Relaxed structures from a DFT study of Tc on Hf's site in HfO2 (P21/c)

They can include metastable forms and reference structures, such as a clean host or a free molecule. Learned potentials proposed many of the starting structures, and made any amorphous part.

A periodic cell (Hf47O96Tc, net moment 3 μB), relaxed in HSE06:
144
Lattice="-4.2489 10.3633 -5.2169 4.2489 10.3633 5.2169 11.0918 -5.1816 -5.2374" pbc="T T T"
Hf 7.713 5.436 -8.92
O 6.159 6.623 -7.989
O 6.643 3.876 -7.73
O 6.779 9.162 -7.586
O 8.523 11.281 -7.051
O 8.482 0.869 -7.039
O 3.355 6.049 -7.038
O 8.463 6.063 -7.045
Hf 5.081 4.988 -6.757
Hf 5.123 10.107 -6.758
Hf 7.303 2.382 -6.32
Hf 2.194 7.558 -6.309
Hf 7.299 7.596 -6.332
O 8.994 -1.72 -6.028
O 3.917 3.471 -6.03
O 9.02 3.463 -6.039
O -1.203 8.648 -6.022
O 3.906 8.643 -6.017
O 9.047 8.647 -6.032
O 10.788 -3.904 -5.35
O 5.74 6.438 -5.351
O 10.852 6.44 -5.353
O 5.753 1.245 -5.344
O 10.857 1.246 -5.346
O 0.622 6.439 -5.332
O 0.628 11.619 -5.348
O 5.751 11.603 -5.343
O 10.857 11.635 -5.35
O 6.226 3.921 -5.118
O 1.104 9.107 -5.11
O 6.206 9.091 -5.073
O 8.068 1.698 -4.446
O 2.934 6.892 -4.426
O 8.05 6.907 -4.43
O -2.182 12.078 -4.434
O 2.945 12.057 -4.447
O 8.052 12.088 -4.426
Tc 9.676 -2.463 -4.341
Hf 9.76 7.995 -4.159
Hf 9.767 13.182 -4.152
Hf 4.666 2.799 -4.142
Hf 9.772 2.805 -4.148
Hf -0.467 7.999 -4.13
Hf 4.646 7.986 -4.13
Hf -0.459 13.173 -4.141
Hf 4.649 13.155 -4.145
Hf 6.923 0.179 -3.718
Hf 11.965 0.186 -3.688
Hf 1.763 5.398 -3.696
Hf 6.878 5.404 -3.718
Hf 11.98 5.397 -3.72
Hf 1.758 10.575 -3.698
Hf 6.872 10.582 -3.702
Hf 11.99 10.585 -3.713
Hf 6.855 15.737 -3.694
O 8.663 -0.969 -3.454
O 3.478 4.3 -3.417
O 8.587 4.302 -3.427
O -1.654 9.501 -3.412
O 3.468 9.482 -3.402
O 8.593 9.501 -3.424
O 3.478 14.66 -3.416
O 8.589 14.687 -3.428
O 5.331 1.313 -2.746
O 10.422 1.354 -2.736
O 0.187 6.513 -2.716
O 5.31 6.51 -2.733
O 10.406 6.515 -2.742
O 0.19 11.699 -2.731
O 5.307 11.7 -2.726
O 10.427 11.711 -2.738
O 5.297 16.875 -2.732
O 5.792 -1.342 -2.511
O 5.788 3.834 -2.509
O 0.671 3.857 -2.48
O 10.901 3.857 -2.51
O 0.664 9.03 -2.498
O 5.782 9.031 -2.488
O 10.897 9.029 -2.514
O 0.682 14.21 -2.503
O 5.79 14.212 -2.501
O 7.648 0.847 -1.86
O 2.504 0.878 -1.814
O 7.615 6.048 -1.82
O 2.511 6.058 -1.818
O 12.722 6.069 -1.835
O 2.506 11.246 -1.818
O 7.618 11.239 -1.814
O 2.506 16.419 -1.813
Hf 4.223 -0.214 -1.537
Hf -0.885 4.984 -1.512
Hf 4.227 4.959 -1.534
Hf 9.322 4.95 -1.54
Hf 4.219 10.148 -1.522
Hf -0.908 10.152 -1.531
Hf 9.331 10.153 -1.536
Hf -0.887 15.339 -1.528
Hf 4.217 15.332 -1.525
Hf 6.453 2.346 -1.117
Hf 1.324 2.384 -1.08
Hf 11.555 2.37 -1.105
Hf 11.499 7.54 -1.129
Hf 1.332 7.553 -1.078
Hf 6.441 7.555 -1.092
Hf 1.326 12.742 -1.089
Hf 6.446 12.742 -1.086
Hf 1.33 17.927 -1.089
O 8.158 3.444 -0.821
O 3.032 3.472 -0.804
O 13.26 3.48 -0.81
O 8.163 8.642 -0.813
O 3.04 8.65 -0.799
O 3.042 13.832 -0.795
O 4.876 6.434 -0.122
O 9.987 6.426 -0.127
O 4.876 11.621 -0.112
O 5.358 3.915 0.098
O 10.457 3.915 0.104
O 0.237 9.106 0.112
O 5.352 9.104 0.113
O 10.473 9.088 0.094
O 0.254 14.298 0.116
O 5.353 14.286 0.115
O 0.238 19.498 0.108
O 0.201 3.886 0.151
O 2.07 6.893 0.797
O 7.189 6.894 0.791
O 12.281 6.892 0.776
O 2.073 12.077 0.796
O 7.193 12.077 0.792
O 2.074 17.265 0.801
Hf 3.779 7.977 1.082
Hf 8.898 7.987 1.08
Hf 3.782 13.171 1.088
Hf 6.011 5.39 1.513
Hf 6.005 10.58 1.52
O 2.623 4.311 1.805
O 2.602 9.488 1.808
O 7.721 9.486 1.801
O 2.606 14.664 1.829
O 4.456 6.516 2.489
O 4.442 11.703 2.501
O 4.914 9.031 2.719
Hf 3.34 10.143 3.683

A periodic cell (Hf47O96Tc, charge +1, net moment 2 μB), relaxed in HSE06:
144
Lattice="-4.2489 10.3633 -5.2169 4.2489 10.3633 5.2169 11.0918 -5.1816 -5.2374" pbc="T T T"
Tc 7.729 5.413 -8.905
O 6.226 6.477 -7.997
O 6.705 3.909 -7.767
O 6.632 9.019 -7.728
O 8.455 6.064 -7.167
O 8.485 0.871 -7.04
O 3.389 6.075 -7.046
O 8.482 11.231 -7.046
Hf 5.081 4.961 -6.757
Hf 5.077 10.159 -6.753
Hf 7.317 2.383 -6.321
Hf 2.192 7.563 -6.312
Hf 7.298 7.581 -6.319
O 9.046 -1.744 -6.041
O 3.906 3.468 -6.028
O 9.02 3.49 -6.049
O -1.199 8.643 -6.024
O 9.022 8.637 -6.043
O 3.904 8.658 -6.025
O 10.851 1.252 -5.353
O 5.741 6.448 -5.368
O 10.841 6.433 -5.365
O 10.861 11.64 -5.351
O 5.742 1.259 -5.344
O 0.608 6.456 -5.328
O 0.623 11.623 -5.336
O 5.747 11.622 -5.341
O 10.905 -3.989 -5.245
O 6.219 3.925 -5.132
O 1.103 9.109 -5.109
O 6.226 9.103 -5.119
O 8.076 6.859 -4.485
O 8.056 1.722 -4.448
O 2.937 6.89 -4.432
O -2.209 12.006 -4.397
O 2.94 12.076 -4.429
O 8.065 12.084 -4.43
Hf -0.474 7.98 -4.156
Hf 9.768 7.988 -4.151
Hf 9.757 -2.365 -4.147
Hf 4.649 2.803 -4.144
Hf 9.771 2.808 -4.149
Hf 4.648 7.988 -4.142
Hf -0.463 13.159 -4.12
Hf 4.654 13.174 -4.139
Hf 9.782 13.188 -4.145
Hf 6.87 0.222 -3.713
Hf 11.987 0.214 -3.714
Hf 1.759 5.396 -3.697
Hf 6.875 5.394 -3.713
Hf 11.992 5.391 -3.709
Hf 1.763 10.584 -3.709
Hf 6.878 10.585 -3.704
Hf 11.984 10.581 -3.707
Hf 6.873 15.761 -3.705
O -1.766 9.542 -3.459
O 8.588 -0.867 -3.429
O 3.467 4.296 -3.405
O 8.588 4.298 -3.42
O 3.459 9.477 -3.408
O 8.586 9.479 -3.423
O 3.471 14.666 -3.407
O 8.589 14.664 -3.413
O 5.305 1.335 -2.732
O 10.424 1.336 -2.738
O 0.193 6.517 -2.728
O 5.306 6.508 -2.741
O 10.432 6.519 -2.741
O 0.181 11.69 -2.729
O 5.302 11.697 -2.726
O 10.427 11.731 -2.73
O 5.311 16.878 -2.726
O 5.787 -1.33 -2.508
O 0.673 3.838 -2.495
O 5.786 3.849 -2.507
O 10.906 3.848 -2.51
O 0.585 9.035 -2.521
O 5.78 9.029 -2.507
O 10.902 9.039 -2.511
O 0.667 14.201 -2.502
O 5.787 14.214 -2.503
O 2.507 0.877 -1.817
O 7.62 0.887 -1.83
O 2.498 6.049 -1.808
O 12.742 6.048 -1.816
O 7.63 6.073 -1.843
O 2.49 11.23 -1.814
O 7.619 11.241 -1.823
O 2.5 16.42 -1.814
Hf 4.223 -0.211 -1.534
Hf -0.889 4.963 -1.527
Hf 4.212 4.958 -1.528
Hf 9.334 4.965 -1.538
Hf 4.216 10.146 -1.527
Hf 9.332 10.148 -1.533
Hf -0.895 10.164 -1.529
Hf -0.891 15.334 -1.524
Hf 4.219 15.329 -1.529
Hf 1.329 2.363 -1.08
Hf 6.44 2.38 -1.095
Hf 11.564 2.375 -1.095
Hf 1.318 7.555 -1.09
Hf 6.441 7.556 -1.099
Hf 11.554 7.554 -1.103
Hf 1.331 12.74 -1.086
Hf 6.436 12.737 -1.092
Hf 1.339 17.918 -1.092
O 3.027 3.441 -0.78
O 8.15 3.478 -0.801
O 13.308 3.45 -0.816
O 3.027 8.648 -0.806
O 8.154 8.653 -0.807
O 3.04 13.827 -0.799
O 4.875 6.435 -0.128
O 9.992 6.438 -0.126
O 4.866 11.621 -0.106
O 0.242 3.909 0.119
O 5.338 3.917 0.113
O 10.475 3.923 0.1
O 0.241 9.109 0.106
O 5.346 9.105 0.109
O 10.472 9.105 0.098
O 0.232 14.294 0.114
O 5.349 14.295 0.107
O 0.29 19.534 0.155
O 2.067 6.892 0.791
O 7.189 6.891 0.784
O 12.306 6.896 0.784
O 2.062 12.085 0.804
O 7.183 12.077 0.789
O 2.07 17.268 0.804
Hf 3.784 7.982 1.077
Hf 8.901 7.988 1.074
Hf 3.785 13.17 1.087
Hf 6.009 5.395 1.512
Hf 6.008 10.577 1.522
O 2.598 4.286 1.814
O 2.614 9.484 1.814
O 7.718 9.486 1.801
O 2.61 14.678 1.805
O 4.439 6.507 2.486
O 4.428 11.697 2.53
O 4.919 9.022 2.729
Hf 3.362 10.14 3.696

A periodic cell (Hf47O96Tc, charge +2, net moment 1 μB), relaxed in HSE06:
144
Lattice="-4.2489 10.3633 -5.2169 4.2489 10.3633 5.2169 11.0918 -5.1816 -5.2374" pbc="T T T"
Hf 7.741 5.385 -8.927
O 6.169 6.513 -7.948
O 6.644 3.85 -7.73
O 6.655 9.032 -7.727
O 8.514 0.916 -7.1
O 8.486 6.05 -7.054
O 8.499 11.25 -7.056
O 3.354 6.055 -7.036
Hf 5.082 4.971 -6.745
Hf 5.083 10.149 -6.75
Hf 7.314 2.382 -6.326
Hf 7.295 7.548 -6.32
Hf 2.192 7.556 -6.321
O -1.417 8.597 -6.072
O 9.021 -1.706 -6.035
O 3.906 3.464 -6.024
O 9.027 3.474 -6.03
O 9.015 8.638 -6.044
O 3.881 8.664 -6.015
O 5.748 1.259 -5.359
O 10.864 1.253 -5.351
O 10.866 6.443 -5.352
O 10.856 -3.947 -5.336
O 0.586 6.446 -5.345
O 5.724 6.441 -5.335
O 0.634 11.626 -5.347
O 5.735 11.628 -5.336
O 6.222 3.927 -5.121
O 0.976 9.102 -5.147
O 6.207 9.102 -5.113
O 8.064 1.701 -4.455
O 8.083 12.043 -4.452
O 2.903 6.915 -4.424
O 8.053 6.882 -4.443
O -2.175 12.075 -4.418
O 2.931 12.088 -4.421
Hf 4.662 2.807 -4.153
Hf 9.757 7.973 -4.152
Hf 9.769 -2.378 -4.142
Hf 9.767 2.81 -4.146
Hf -0.455 7.979 -4.113
Hf 4.641 7.989 -4.135
Hf -0.467 13.158 -4.148
Hf 4.642 13.174 -4.135
Hf 9.756 13.192 -4.143
Hf 6.886 0.207 -3.72
Hf 11.977 0.216 -3.716
Hf 1.762 5.396 -3.697
Hf 6.871 5.396 -3.702
Hf 12.009 5.393 -3.701
Hf 11.981 10.542 -3.701
Hf 1.751 10.586 -3.701
Hf 6.874 10.572 -3.71
Hf 6.874 15.766 -3.714
O 8.589 -0.883 -3.416
O 3.469 4.305 -3.425
O 8.582 4.294 -3.407
O -1.639 9.466 -3.424
O 3.453 9.489 -3.412
O 8.583 9.466 -3.416
O 3.453 14.7 -3.361
O 8.581 14.666 -3.415
O 10.428 11.684 -2.784
O 5.289 1.305 -2.732
O 10.424 1.333 -2.735
O 0.178 6.526 -2.737
O 5.298 6.511 -2.722
O 10.44 6.513 -2.74
O 0.193 11.702 -2.729
O 5.311 11.698 -2.732
O 5.283 16.868 -2.724
O 5.785 -1.342 -2.511
O 0.66 3.835 -2.503
O 5.778 3.831 -2.514
O 10.911 3.85 -2.509
O 0.674 9.029 -2.507
O 5.77 9.029 -2.49
O 10.917 9.033 -2.521
O 0.682 14.228 -2.505
O 5.778 14.21 -2.493
O 2.511 0.868 -1.809
O 7.621 0.885 -1.834
O 2.489 6.047 -1.815
O 12.753 6.045 -1.818
O 7.618 6.065 -1.819
O 7.627 11.236 -1.83
O 2.504 11.257 -1.823
O 2.415 16.524 -1.756
Hf 4.229 -0.177 -1.571
Hf -0.89 4.965 -1.52
Hf 4.209 4.96 -1.545
Hf 9.336 4.967 -1.536
Hf 9.333 10.139 -1.542
Hf -0.891 10.154 -1.518
Hf 4.214 10.154 -1.528
Hf -0.918 15.307 -1.544
Hf 4.281 15.303 -1.505
Hf 1.321 2.371 -1.08
Hf 6.453 2.375 -1.1
Hf 11.55 2.373 -1.097
Hf 1.328 7.562 -1.084
Hf 6.439 7.556 -1.088
Hf 11.566 7.55 -1.102
Hf 1.328 12.744 -1.09
Hf 6.455 12.722 -1.102
Tc 1.359 17.85 -1.099
O 3.041 3.453 -0.812
O 8.143 3.489 -0.783
O 13.259 3.475 -0.798
O 3.045 8.648 -0.796
O 8.144 8.651 -0.799
O 3.018 13.887 -0.784
O -0.126 16.877 -0.214
O 4.859 6.428 -0.104
O 9.99 6.44 -0.125
O 4.874 11.633 -0.123
O 0.246 3.915 0.115
O 5.353 3.927 0.094
O 10.464 3.921 0.111
O 0.255 9.108 0.12
O 5.344 9.109 0.15
O 10.468 9.102 0.09
O 0.21 14.322 0.106
O 5.359 14.291 0.098
O 0.266 19.422 0.108
O 2.017 17.297 0.677
O 2.084 6.896 0.8
O 7.178 6.883 0.811
O 12.303 6.895 0.783
O 2.079 12.088 0.797
O 7.194 12.063 0.786
Hf 3.782 7.978 1.076
Hf 8.904 7.979 1.067
Hf 3.793 13.159 1.085
Hf 5.989 5.366 1.467
Hf 6.034 10.59 1.514
O 2.632 4.325 1.799
O 2.684 9.499 1.827
O 7.725 9.477 1.814
O 2.617 14.691 1.796
O 4.46 11.658 2.497
O 4.51 6.549 2.553
O 5.01 8.906 2.848
Hf 3.369 10.125 3.727

A periodic cell (Hf47O96Tc, charge +3), relaxed in HSE06:
144
Lattice="-4.2489 10.3633 -5.2169 4.2489 10.3633 5.2169 11.0918 -5.1816 -5.2374" pbc="T T T"
Hf 7.713 5.39 -8.931
O 6.176 6.517 -7.946
O 6.653 3.855 -7.723
O 6.671 9.034 -7.725
O 3.369 6.068 -7.053
O 8.513 6.08 -7.067
O 8.487 0.869 -7.047
O 8.495 11.226 -7.026
Hf 5.093 10.154 -6.755
Hf 5.079 4.969 -6.744
Hf 7.291 2.369 -6.316
Hf 2.219 7.566 -6.319
Hf 7.302 7.554 -6.312
O 9.037 -1.711 -6.035
O 3.873 3.485 -6.013
O 9.015 3.457 -6.048
O -1.199 8.611 -6.047
O 3.895 8.683 -5.992
O 9.011 8.662 -5.999
O 10.874 1.27 -5.351
O 0.645 6.453 -5.351
O 10.855 -3.935 -5.345
O 5.721 1.266 -5.331
O 5.737 6.451 -5.333
O 0.61 11.607 -5.343
O 5.736 11.627 -5.339
O 10.849 11.603 -5.328
O 6.201 3.922 -5.107
O 1.102 9.112 -5.136
O 6.218 9.107 -5.104
O 8.093 6.854 -4.455
O 8.057 1.705 -4.444
O 2.933 6.913 -4.42
O -2.179 12.065 -4.433
O 2.924 12.058 -4.4
O 8.05 12.079 -4.429
Hf 9.757 2.798 -4.156
Hf -0.466 7.964 -4.155
Hf -0.498 13.132 -4.175
Hf 9.769 -2.368 -4.143
Hf 4.636 2.808 -4.131
Hf 4.645 7.995 -4.133
Hf 9.742 8.028 -4.122
Hf 4.651 13.159 -4.149
Hf 9.765 13.164 -4.136
Hf 1.735 10.529 -3.779
Hf 6.878 0.222 -3.701
Hf 12.01 0.208 -3.704
Hf 11.995 5.347 -3.677
Hf 1.755 5.407 -3.703
Hf 6.873 5.39 -3.708
Hf 6.868 10.592 -3.712
Hf 11.992 10.57 -3.698
Hf 6.899 15.753 -3.73
O 8.588 -0.882 -3.404
O 3.452 4.313 -3.41
O 8.579 4.279 -3.409
O -1.624 9.495 -3.429
O 8.575 9.492 -3.407
O 3.456 14.635 -3.374
O 8.594 14.669 -3.418
O 3.449 9.523 -3.341
O 10.436 6.503 -2.804
O 5.299 1.329 -2.727
O 10.447 1.334 -2.742
O 0.194 6.514 -2.732
O 5.312 6.519 -2.731
O 0.265 11.69 -2.718
O 5.274 11.687 -2.717
O 10.416 11.699 -2.724
O 5.286 16.847 -2.737
O 5.784 -1.353 -2.521
O 0.675 3.841 -2.509
O 5.765 3.85 -2.476
O 10.918 3.853 -2.521
O 0.689 9.034 -2.516
O 5.783 9.029 -2.492
O 10.888 9.038 -2.506
O 5.79 14.205 -2.518
O 0.735 13.982 -2.272
O 12.762 6.083 -1.864
O 2.482 0.854 -1.814
O 7.623 0.892 -1.819
O 2.505 6.079 -1.823
O 7.631 6.06 -1.831
O 7.594 11.239 -1.812
O 2.492 16.351 -1.783
O 2.396 11.374 -1.708
Hf 4.207 -0.225 -1.558
Hf -0.925 10.11 -1.575
Hf 4.27 15.398 -1.587
Hf -0.889 4.98 -1.517
Hf 4.212 4.976 -1.525
Hf 9.331 4.961 -1.543
Hf 4.299 10.11 -1.499
Hf 9.331 10.164 -1.52
Hf -0.918 15.334 -1.469
Hf 1.315 2.371 -1.09
Hf 6.441 2.374 -1.087
Hf 11.555 2.379 -1.096
Hf 6.462 7.546 -1.11
Hf 1.333 7.564 -1.091
Hf 11.57 7.57 -1.111
Tc 1.346 12.678 -1.114
Hf 6.435 12.741 -1.101
Hf 1.323 17.907 -1.075
O 3.041 3.457 -0.806
O 8.134 3.485 -0.784
O 13.269 3.468 -0.816
O 8.161 8.648 -0.807
O 3.018 8.714 -0.773
O 2.794 13.706 -0.844
O -0.094 11.748 -0.292
O 10.002 6.447 -0.149
O 4.885 6.459 -0.126
O 4.807 11.631 -0.124
O 0.262 3.929 0.12
O 10.466 3.922 0.088
O 5.367 9.109 0.096
O 10.479 9.117 0.094
O 0.205 9.174 0.098
O 0.271 14.247 0.124
O 5.192 14.287 0.06
O 0.248 19.452 0.114
O 5.332 3.928 0.191
O 1.978 12.146 0.712
O 2.085 6.902 0.801
O 7.207 6.885 0.789
O 12.31 6.896 0.767
O 7.134 12.105 0.797
O 2.073 17.255 0.801
Hf 3.798 7.971 1.086
Hf 8.931 8.002 1.055
Hf 3.797 13.152 1.137
Hf 6.059 5.436 1.494
Hf 6.013 10.572 1.523
O 2.709 4.309 1.844
O 2.623 9.505 1.805
O 7.723 9.491 1.78
O 2.615 14.656 1.789
O 4.472 6.45 2.498
O 4.423 11.699 2.491
O 4.91 9 2.713
Hf 3.363 10.134 3.709

A periodic cell (Hf47O96Tc, charge -5), relaxed in HSE06:
144
Lattice="-4.2489 10.3633 -5.2169 4.2489 10.3633 5.2169 11.0918 -5.1816 -5.2374" pbc="T T T"
Tc 7.818 5.615 -8.376
O 5.881 6.562 -7.958
O 6.666 9.038 -7.782
O 6.667 3.826 -7.736
O 8.471 0.869 -7.048
O 3.332 6.019 -6.998
O 8.475 11.217 -7.009
Hf 5.171 4.988 -6.768
Hf 5.111 10.111 -6.759
Hf 9.772 5.212 -6.749
Hf 7.353 7.342 -6.576
Hf 7.321 2.391 -6.322
Hf 2.189 7.543 -6.284
O 8.995 8.546 -6.063
O 8.973 -1.673 -6.049
O 9.043 3.441 -6.012
O 3.932 3.469 -6.028
O -1.204 8.633 -6.03
O 3.905 8.627 -6.035
O 10.717 -3.794 -5.543
O 5.752 1.268 -5.352
O 10.829 11.591 -5.354
O 10.841 1.252 -5.344
O 0.622 6.429 -5.324
O 10.93 6.446 -5.308
O 5.801 6.479 -5.329
O 0.614 11.607 -5.326
O 5.744 11.637 -5.345
O 8.465 6.161 -5.204
O 6.242 3.943 -5.115
O 1.089 9.103 -5.101
O 6.178 9.181 -5.121
O 8.056 1.711 -4.419
O 2.947 6.908 -4.412
O -2.212 12.128 -4.431
O 2.9 12.081 -4.386
O 8.04 12.146 -4.414
Hf 9.816 -2.412 -4.2
Hf 4.714 7.996 -4.158
Hf 9.814 13.242 -4.175
Hf 4.682 2.84 -4.144
Hf 9.792 2.811 -4.126
Hf 9.468 7.809 -4.142
Hf -0.527 8.07 -4.075
Hf -0.521 13.145 -4.132
Hf 4.633 13.139 -4.124
Hf 6.898 0.206 -3.697
Hf 11.991 0.214 -3.718
Hf 1.754 5.426 -3.681
Hf 11.984 5.392 -3.721
Hf 6.995 5.477 -3.706
Hf 11.939 10.542 -3.733
Hf 6.903 10.586 -3.739
Hf 6.891 15.771 -3.678
Hf 1.704 10.549 -3.634
O 8.714 9.668 -3.534
O 8.592 -0.888 -3.427
O 3.461 4.311 -3.42
O 3.465 9.492 -3.425
O -1.603 9.577 -3.4
O 3.486 14.698 -3.449
O 8.581 14.671 -3.407
O 8.597 4.264 -3.346
O 7.662 7.383 -3.278
O 5.315 1.325 -2.729
O 10.428 1.322 -2.736
O 0.162 6.529 -2.715
O 5.258 6.485 -2.746
O 10.363 6.457 -2.723
O 0.159 11.726 -2.682
O 5.326 11.7 -2.739
O 10.434 11.724 -2.744
O 5.297 16.885 -2.727
O 5.785 -1.346 -2.489
O 0.655 3.842 -2.507
O 5.777 3.822 -2.519
O 10.898 3.831 -2.464
O 0.712 9.026 -2.49
O 10.894 9.01 -2.492
O 5.762 9.063 -2.526
O 0.675 14.226 -2.49
O 5.77 14.209 -2.487
O 7.609 0.832 -1.796
O 2.517 0.86 -1.836
O 2.482 6.063 -1.801
O 12.706 6.062 -1.848
O 7.617 11.218 -1.809
O 2.514 11.253 -1.805
O 2.503 16.417 -1.827
Hf 9.371 10.176 -1.572
Hf 4.217 -0.223 -1.52
Hf 9.324 4.917 -1.467
Hf -0.901 4.967 -1.531
Hf 4.237 4.98 -1.537
O 7.47 5.723 -1.545
Hf 4.227 10.142 -1.548
Hf -0.902 15.277 -1.484
Hf 4.21 15.342 -1.525
Hf 6.569 7.521 -1.254
Hf 1.324 2.33 -1.066
Hf 6.433 2.36 -1.081
Hf 11.562 2.374 -1.084
Hf 1.279 7.613 -1.079
Hf 11.54 7.552 -1.115
Hf 1.297 12.737 -1.06
Hf 6.473 12.754 -1.097
Hf 1.295 17.948 -1.08
O 8.212 3.318 -0.814
O 3.049 3.468 -0.816
O 13.2 3.529 -0.813
O 8.217 8.645 -0.85
O 3.041 8.654 -0.809
O 3.051 13.834 -0.809
O 4.9 11.635 -0.151
O 9.965 6.444 -0.117
O 4.89 6.451 -0.141
O 0.176 19.403 -0.035
O 5.355 3.921 0.105
O 10.445 3.939 0.142
O 0.256 3.958 0.082
O 5.379 9.119 0.053
O 10.471 9.12 0.115
O 0.222 14.273 0.108
O 5.37 14.294 0.112
O 0.295 9.031 0.235
O 2.094 6.891 0.808
O 12.263 6.91 0.77
O 7.176 6.96 0.791
O 2.122 12.063 0.803
O 7.208 12.093 0.787
O 2.033 17.27 0.81
Hf 3.818 7.988 1.047
Hf 8.906 7.992 1.073
Hf 3.805 13.174 1.075
Hf 6.008 5.423 1.489
Hf 6.023 10.572 1.474
O 2.615 4.324 1.823
O 2.635 9.488 1.801
O 7.755 9.51 1.781
O 2.603 14.674 1.788
O 4.483 11.678 2.424
O 4.436 6.521 2.491
O 4.967 9.03 2.651
Hf 3.382 10.16 3.687

A periodic cell (Hf47O96Tc, charge -3), relaxed in HSE06:
144
Lattice="-4.2489 10.3633 -5.2169 4.2489 10.3633 5.2169 11.0918 -5.1816 -5.2374" pbc="T T T"
Hf 7.966 5.331 -8.811
O 6.128 6.519 -7.952
O 6.65 3.832 -7.746
O 6.666 9.028 -7.738
O 8.452 0.818 -7.03
O 3.36 6.032 -7.026
O 8.477 11.239 -7.029
O 8.382 5.975 -6.922
Hf 5.115 4.981 -6.775
Hf 5.096 10.142 -6.773
Hf 7.359 2.393 -6.32
Hf 7.312 7.522 -6.326
Hf 2.184 7.559 -6.317
O -1.083 8.426 -6.246
O 9.021 -1.737 -6.052
O 9.048 3.4 -6.058
O 3.928 8.622 -6.059
O 9.036 8.626 -6.053
O 3.92 3.458 -6.036
O 10.815 -3.887 -5.406
O 5.738 11.626 -5.352
O 10.844 11.622 -5.353
O 10.839 1.243 -5.345
O 5.735 1.255 -5.34
O 0.636 6.41 -5.317
O 5.723 6.439 -5.33
O 0.622 11.631 -5.348
O 10.9 6.501 -5.225
O 1.164 9.1 -5.181
O 6.22 3.934 -5.118
O 6.214 9.125 -5.12
O 8.04 1.733 -4.415
O 2.933 6.912 -4.421
O 8.008 6.956 -4.373
O 2.928 12.081 -4.426
O 8.046 12.098 -4.425
O -2.28 12.238 -4.337
Hf 9.798 -2.412 -4.152
Hf 9.775 2.858 -4.195
Hf 9.789 7.947 -4.16
Hf -0.442 7.989 -4.153
O -1.311 9.785 -4.167
Hf 9.79 13.189 -4.158
Hf 4.665 2.808 -4.146
Hf 4.65 8.001 -4.149
Hf -0.479 13.176 -4.124
Hf 4.636 13.154 -4.144
Hf 6.877 0.217 -3.712
Hf 11.984 0.232 -3.721
Hf 1.754 5.408 -3.68
Hf 6.873 5.407 -3.707
Hf 11.962 5.385 -3.729
Hf 1.693 10.562 -3.691
Hf 6.89 10.579 -3.711
Hf 11.982 10.585 -3.723
Hf 6.866 15.758 -3.689
O 8.604 -0.871 -3.443
O 3.482 4.323 -3.425
O 8.586 4.336 -3.418
O 3.506 9.527 -3.449
O 8.608 9.519 -3.434
O 3.484 14.687 -3.431
O 8.578 14.666 -3.425
O 0.175 11.731 -2.751
O 10.417 11.692 -2.751
O 5.305 1.331 -2.726
O 10.428 1.349 -2.743
O 0.17 6.48 -2.703
O 5.299 6.526 -2.726
O 10.39 6.511 -2.684
O 5.32 11.7 -2.737
O 5.293 16.876 -2.714
O 0.831 8.957 -2.618
O 5.796 -1.34 -2.533
O 0.67 3.835 -2.496
O 5.782 3.848 -2.506
O 10.88 3.866 -2.472
O 5.797 9.027 -2.502
O 10.909 9.015 -2.525
O 0.664 14.203 -2.496
O 5.776 14.205 -2.495
Tc -1.045 9.978 -2.098
O 2.471 0.83 -1.761
O 7.617 0.859 -1.818
O 7.589 6.036 -1.784
O 12.721 6.048 -1.823
O 2.492 6.062 -1.804
O 2.495 11.224 -1.826
O 7.616 11.225 -1.801
O 2.441 16.317 -1.761
Hf 4.192 -0.246 -1.493
Hf -0.894 4.966 -1.523
Hf 4.202 4.975 -1.53
Hf 9.326 4.969 -1.518
Hf 4.206 10.147 -1.549
Hf 9.349 10.15 -1.548
Hf -0.891 15.327 -1.517
Hf 4.197 15.306 -1.513
Hf 1.306 2.374 -1.071
Hf 6.431 2.361 -1.092
Hf 11.55 2.383 -1.102
Hf 11.556 7.548 -1.094
Hf 1.258 7.615 -1.088
Hf 6.435 7.561 -1.085
Hf 1.269 12.67 -1.073
Hf 6.45 12.745 -1.091
Hf 1.338 17.934 -1.101
O 3.05 3.448 -0.826
O 8.154 3.449 -0.815
O 13.269 3.474 -0.818
O 3.057 8.637 -0.819
O 8.167 8.63 -0.819
O 3.046 13.781 -0.821
O 4.879 6.435 -0.117
O 9.973 6.437 -0.095
O 4.892 11.611 -0.134
O 0.234 3.946 0.104
O 5.352 3.931 0.108
O 10.456 3.926 0.118
O 5.36 9.109 0.106
O 10.47 9.107 0.088
O 0.249 14.312 0.107
O 5.357 14.281 0.11
O 0.256 19.466 0.102
O 0.352 9.01 0.234
O 2.091 6.882 0.795
O 7.164 6.926 0.838
O 12.285 6.902 0.799
O 2.129 12.032 0.793
O 7.174 12.112 0.817
O 2.029 17.344 0.844
Hf 3.77 7.995 1.074
Hf 8.898 7.999 1.089
Hf 3.783 13.16 1.068
Hf 5.995 5.384 1.53
Hf 6.009 10.579 1.515
O 2.636 4.362 1.797
O 2.633 9.497 1.814
O 7.756 9.554 1.759
O 2.619 14.686 1.775
O 4.445 6.532 2.495
O 4.455 11.695 2.474
O 4.941 9.036 2.713
Hf 3.368 10.163 3.703
